Relaxed crystal structures

Ti2Mo3 (R-3m), relaxed in r2SCAN:
{"group": "R-3m", "cell": {"a": 4.434, "c": 13.869}, "sites": [["Mo", "3a", 0, 0, 0], ["Mo", "6c", 0, 0, 0.1924], ["Ti", "6c", 0, 0, 0.3948]]}

Ti2Mo2Ru (R-3m), relaxed in r2SCAN:
{"group": "R-3m", "cell": {"a": 4.337, "c": 14.049}, "sites": [["Ru", "3a", 0, 0, 0], ["Mo", "6c", 0, 0, 0.1954], ["Ti", "6c", 0, 0, 0.3966]]}

Ti2Mo2Tc (R-3m), relaxed in r2SCAN:
{"group": "R-3m", "cell": {"a": 4.354, "c": 14.045}, "sites": [["Tc", "3a", 0, 0, 0], ["Mo", "6c", 0, 0, 0.194], ["Ti", "6c", 0, 0, 0.3949]]}

Ti2Mo2Mn (R-3m), relaxed in r2SCAN:
{"group": "R-3m", "cell": {"a": 4.38, "c": 13.65}, "sites": [["Mn", "3a", 0, 0, 0], ["Mo", "6c", 0, 0, 0.196], ["Ti", "6c", 0, 0, 0.3948]]}

Ti2NbTc2 (R-3m), relaxed in r2SCAN:
{"group": "R-3m", "cell": {"a": 4.383, "c": 14.092}, "sites": [["Nb", "3a", 0, 0, 0], ["Ti", "6c", 0, 0, 0.2089], ["Tc", "6c", 0, 0, 0.4026]]}

Nb2Mo2Al (R-3m), relaxed in r2SCAN:
{"group": "R-3m", "cell": {"a": 4.549, "c": 13.86}, "sites": [["Al", "3a", 0, 0, 0], ["Nb", "6c", 0, 0, 0.2092], ["Mo", "6c", 0, 0, 0.4086]]}

Ti2MoTc2 (R-3m), relaxed in r2SCAN:
{"group": "R-3m", "cell": {"a": 4.373, "c": 13.605}, "sites": [["Mo", "3a", 0, 0, 0], ["Tc", "6c", 0, 0, 0.1944], ["Ti", "6c", 0, 0, 0.3949]]}

ScNb2Tc2 (R-3m), relaxed in r2SCAN:
{"group": "R-3m", "cell": {"a": 4.461, "c": 14.569}, "sites": [["Sc", "3a", 0, 0, 0], ["Nb", "6c", 0, 0, 0.2083], ["Tc", "6c", 0, 0, 0.4049]]}

TiV2Tc2 (R-3m), relaxed in r2SCAN:
{"group": "R-3m", "cell": {"a": 4.228, "c": 13.606}, "sites": [["Ti", "3a", 0, 0, 0], ["V", "6c", 0, 0, 0.2055], ["Tc", "6c", 0, 0, 0.4029]]}
